Relaxed crystal structures

SnTe2 (P-3m1), relaxed in optB88-vdW:
{"group": "P-3m1", "cell": {"a": 4.404, "c": 5.715}, "sites": [["Sn", "1a", 0, 0, 0], ["Te", "2d", "1/3", "2/3", 0.3067]]}
